Relaxed crystal structures

LaCuBC (P4/nmm), relaxed in r2SCAN:
{"group": "P4/nmm", "origin": 2, "cell": {"a": 3.901, "c": 7.569}, "sites": [["La", "2c", 0.25, 0.25, 0.1794], ["Cu", "2b", 0.75, 0.25, 0.5], ["B", "2c", 0.25, 0.25, 0.6427], ["C", "2c", 0.25, 0.25, 0.836]]}

La3Ni4B4C3 (I4/mmm), relaxed in r2SCAN:
{"group": "I4/mmm", "cell": {"a": 3.801, "c": 24.995}, "sites": [["La", "2a", 0, 0, 0], ["La", "4e", 0, 0, 0.3044], ["Ni", "8g", 0, 0.5, 0.0976], ["B", "4e", 0, 0, 0.4404], ["B", "4e", 0, 0, 0.1371], ["C", "2b", 0, 0, 0.5], ["C", "4e", 0, 0, 0.1967]]}

BaLaNi2C4 (Amm2), relaxed in r2SCAN:
{"group": "Amm2", "cell": {"a": 8.393, "b": 4.581, "c": 6.174}, "sites": [["La", "2a", 0, 0, 0], ["Ba", "2b", 0.5, 0, 0.0054], ["Ni", "4c", 0.2288, 0, 0.6198], ["C", "8f", 0.2294, 0.1461, 0.3118]]}

La2NiC2 (I4/mmm), relaxed in r2SCAN:
{"group": "I4/mmm", "cell": {"a": 3.904, "c": 12.378}, "sites": [["La", "4e", 0, 0, 0.3573], ["Ni", "2a", 0, 0, 0], ["C", "4e", 0, 0, 0.1461]]}
